Relaxed point defects in Hf3Ge (P42/n)

Each is one defect in a periodic cell, named by the atoms that it adds and removes. Nearby atoms may have rearranged, and its site needn't be the most stable one. Unless it was free, the lattice is the bulk crystal's, which may come from another functional.

One Hf vacancy (Ge16Hf47), relaxed in r2SCAN:
63
Lattice="0 0 10.8337 10.9359 0 0 0 10.9359 0" pbc="T T T"
Hf 4.239 3.02 0.148
Ge 8.669 5.989 0.216
Ge 7.772 10.44 0.186
Hf 3.64 7.031 1.21
Hf 1.832 9.336 1.19
Hf 10.3 0.43 1.333
Hf 0.384 6.268 1.35
Hf 5.097 10.19 1.305
Hf 6.214 5.094 1.388
Hf 7.044 1.845 1.484
Hf 9.33 3.735 1.638
Hf 2.974 1.171 2.512
Hf 2.376 4.271 2.535
Ge 5.982 7.764 2.514
Ge 10.421 8.679 2.513
Hf 7.912 9.772 2.847
Ge 0.511 2.322 2.925
Ge 4.922 3.173 2.873
Hf 8.501 6.671 2.889
Hf 3.912 9.104 3.908
Hf 4.723 5.834 4.025
Hf 1.552 7.313 3.959
Hf 0.726 10.591 4.008
Hf 5.822 0.751 4.07
Hf 9.096 1.561 4.149
Hf 10.571 4.746 4.118
Hf 7.279 3.907 4.199
Ge 3.169 0.504 5.193
Ge 2.287 4.96 5.216
Hf 6.667 7.896 5.267
Hf 9.735 8.503 5.266
Hf 1.188 2.434 5.599
Hf 4.267 3.03 5.562
Ge 8.652 5.965 5.645
Ge 7.746 10.434 5.593
Hf 3.633 7.023 6.632
Hf 1.822 9.355 6.61
Hf 5.073 10.159 6.717
Hf 10.174 0.391 6.806
Hf 6.212 5.097 6.806
Hf 0.383 6.231 6.752
Hf 7.031 1.82 6.918
Hf 9.398 3.635 6.986
Hf 3.052 1.181 7.937
Ge 5.975 7.734 7.937
Ge 10.426 8.654 7.932
Hf 2.439 4.276 7.956
Ge 4.958 3.181 8.315
Hf 8.52 6.634 8.312
Hf 7.884 9.732 8.263
Ge 0.532 2.263 8.398
Hf 3.902 9.1 9.326
Hf 1.553 7.291 9.357
Hf 0.779 10.575 9.431
Hf 5.833 0.759 9.515
Hf 9.018 1.513 9.483
Hf 4.704 5.821 9.47
Hf 7.307 3.885 9.646
Hf 10.585 4.617 9.61
Ge 3.131 0.515 10.635
Ge 2.243 4.922 10.667
Hf 6.672 7.899 10.68
Hf 9.749 8.538 10.677

One Ge vacancy (Ge15Hf48), relaxed in r2SCAN:
63
Lattice="0 0 10.8337 10.9359 0 0 0 10.9359 0" pbc="T T T"
Hf 1.171 2.459 0.201
Hf 4.253 3.036 0.162
Ge 8.637 5.98 0.186
Ge 7.767 10.437 0.204
Hf 3.621 7.031 1.21
Hf 0.346 6.171 1.337
Hf 1.85 9.431 1.291
Hf 5.088 10.218 1.337
Hf 6.19 5.11 1.375
Hf 10.226 0.383 1.479
Hf 7.031 1.848 1.489
Hf 9.353 3.635 1.459
Hf 2.413 4.248 2.544
Ge 5.966 7.758 2.509
Ge 10.426 8.633 2.529
Hf 2.951 1.233 2.567
Ge 4.956 3.184 2.895
Hf 8.5 6.662 2.861
Hf 7.898 9.735 2.869
Hf 1.567 7.279 3.907
Hf 3.892 9.11 3.912
Hf 10.572 4.689 4.042
Hf 4.698 5.846 4.022
Hf 5.838 0.765 4.084
Hf 0.774 10.504 4.074
Hf 9.158 1.582 4.213
Hf 7.29 3.872 4.22
Ge 3.175 0.515 5.223
Ge 2.271 4.942 5.218
Hf 6.661 7.903 5.258
Hf 9.73 8.488 5.273
Hf 1.148 2.415 5.568
Hf 4.265 3.033 5.556
Ge 8.656 5.959 5.599
Ge 7.761 10.441 5.605
Hf 3.629 7.024 6.62
Hf 0.359 6.203 6.736
Hf 1.844 9.375 6.672
Hf 5.107 10.21 6.736
Hf 10.2 0.357 6.796
Hf 6.207 5.1 6.79
Hf 7.016 1.849 6.883
Hf 9.387 3.622 6.879
Ge 5.971 7.759 7.926
Ge 10.429 8.651 7.948
Hf 3.024 1.197 7.964
Hf 2.417 4.265 7.953
Ge 0.506 2.275 8.341
Ge 4.949 3.188 8.314
Hf 8.501 6.665 8.273
Hf 7.904 9.745 8.281
Hf 1.567 7.294 9.316
Hf 3.902 9.122 9.324
Hf 4.702 5.852 9.447
Hf 5.849 0.764 9.514
Hf 10.548 4.71 9.508
Hf 0.759 10.552 9.483
Hf 7.283 3.898 9.634
Hf 9.147 1.582 9.73
Ge 3.185 0.516 10.635
Ge 2.277 4.972 10.623
Hf 6.659 7.915 10.675
Hf 9.737 8.511 10.704
